Relaxed surfaces of LiY2GaO (P4/mmm)

Miller indices refer to the conventional cell with roughly a = 4.7 Å, c = 4.0 Å. A slab's termination, or an adsorbate's site, needn't be the most stable one. Unless it was free, the lattice is the bulk crystal's, which may come from another functional.

A (100) slab (3 Ga, 3 Li, 3 O and 6 Y atoms), relaxed in r2SCAN with the first 5 atoms held:
15
Lattice="4.0182 0 0 0 4.7281 0 0 0 27.1203" pbc="T T F"
Li 0 0 12.378
O 2.009 0 12.378
Y 2.009 2.364 12.378
Y 2.009 0 14.742
Ga 0 2.364 14.742
Y 2.009 2.364 7.588
Li 0 0 7.685
O 2.009 0 7.751
Y 2.009 0 10.004
Ga 0 2.364 9.979
O 2.009 0 17.108
Y 2.009 2.364 17.1
Li 0 0 17.194
Ga 0 2.364 19.327
Y 2.009 0 19.528

A (101) slab (10 Ga, 10 Li, 10 O and 20 Y atoms), relaxed in r2SCAN:
50
Lattice="6.2049 0 0 0 9.4563 0 0 0 30.6092" pbc="T T F"
Li 1.354 4.728 7.947
Y 0.682 0 7.967
O 5.031 0 9.104
Y 4.87 2.524 9.133
Y 4.87 6.932 9.133
Ga 1.688 2.379 9.218
Ga 1.688 7.077 9.218
O 4.787 4.728 9.347
Y 3.163 0 10.59
Li 0.097 4.728 10.594
Li 6.188 0 10.755
Y 3.092 4.728 10.785
Y 1.277 2.337 12.23
Ga 4.374 2.319 12.225
Y 1.277 7.119 12.23
Ga 4.374 7.137 12.225
O 1.295 0 12.257
O 1.262 4.728 12.277
Li 2.661 0 13.703
Y 5.728 0 13.794
Li 2.565 4.728 13.794
Y 5.695 4.728 13.773
O 3.914 0 15.308
Ga 0.801 2.364 15.305
Y 3.903 2.364 15.305
O 3.892 4.728 15.301
Ga 0.801 7.092 15.305
Y 3.903 7.092 15.305
Y 2.111 0 16.836
Li 5.242 0 16.815
Y 2.078 4.728 16.815
Li 5.146 4.728 16.907
O 0.339 0 18.333
Y 0.324 2.391 18.379
Ga 3.432 2.409 18.384
O 0.307 4.728 18.353
Ga 3.432 7.047 18.384
Y 0.324 7.065 18.379
Y 4.714 0 19.824
Li 1.618 4.728 19.854
Li 1.504 0 20.015
Y 4.643 4.728 20.019
O 3.019 0 21.262
Ga 6.118 2.349 21.391
Ga 6.118 7.107 21.391
Y 2.937 2.204 21.476
O 2.775 4.728 21.506
Y 2.937 7.252 21.476
Y 0.92 4.728 22.642
Li 0.247 0 22.663

A (001) slab (4 Ga, 4 Li, 4 O and 8 Y atoms), relaxed in r2SCAN with the first 10 atoms held:
20
Lattice="4.7281 0 0 0 4.7281 0 0 0 29.3636" pbc="T T F"
Li 0 0 11.668
Ga 2.364 2.364 11.668
O 0 0 13.677
Y 2.364 0 13.677
Y 0 2.364 13.677
Li 0 0 15.686
Ga 2.364 2.364 15.686
O 0 0 17.695
Y 2.364 0 17.695
Y 0 2.364 17.695
Li 0 0 7.497
Ga 2.364 2.364 7.889
O 0 0 9.689
Y 2.364 0 9.674
Y 0 2.364 9.674
Li 0 0 19.712
Ga 2.364 2.364 19.762
Y 2.364 0 21.71
Y 0 2.364 21.71
O 0 0 21.771

A (211) slab (12 Ga, 12 Li, 12 O and 24 Y atoms), relaxed in r2SCAN:
60
Lattice="6.2049 0 0 2.0014 15.4732 0 0 0 26.5273" pbc="T T F"
Li 2.902 10.036 7.527
Y 0.87 2.529 7.782
Ga 3.746 15.289 8.564
Ga 2.823 7.472 8.727
Y 5.953 7.681 8.704
Y 6.774 15.359 8.697
O 2.293 3.607 8.819
O 3.293 11.337 8.773
Y 4.082 4.831 9.276
Li 1.874 12.445 9.314
Y 4.86 12.573 9.449
Li 1.158 5.05 9.475
O 6.866 13.814 10.306
Ga 5.494 2.183 10.422
O 5.907 6.083 10.357
Y 3.173 9.895 10.39
Ga 6.341 9.959 10.534
Y 2.415 2.238 10.591
Li 4.502 7.233 11.329
Y 2.542 14.993 11.37
Y 1.485 7.241 11.523
Li 5.593 14.957 11.453
Y 5.832 4.593 12.225
Ga 2.838 4.641 12.318
Y 6.887 12.339 12.254
O 2.326 0.703 12.365
O 3.265 8.457 12.41
Ga 3.797 12.363 12.368
Li 1.951 9.711 13.237
Y 5.021 9.717 13.223
Li 1.051 1.941 13.29
Y 4.186 1.935 13.304
O 5.942 3.194 14.117
Ga 6.369 7.01 14.209
O 6.881 10.949 14.162
Ga 7.411 14.762 14.159
Y 3.375 7.058 14.302
Y 4.321 14.786 14.274
Y 1.518 4.411 15.004
Li 5.615 12.168 15.075
Li 4.705 4.419 15.199
Y 2.462 12.131 15.157
Y 6.792 9.414 15.936
Ga 2.867 1.693 15.993
Y 6.034 1.756 16.137
Ga 3.713 9.468 16.105
O 3.3 5.569 16.17
O 4.342 13.311 16.221
Li 1.844 6.602 17.052
Y 6.349 14.551 17.079
Li 3.13 14.679 17.213
Y 5.125 6.82 17.251
O 6.914 8.044 17.708
O 5.915 0.314 17.754
Y 3.254 3.97 17.823
Ga 6.384 4.179 17.801
Y 4.435 11.766 17.831
Ga 7.462 11.835 17.963
Y 2.132 9.122 18.746
Li 6.305 1.615 19.001
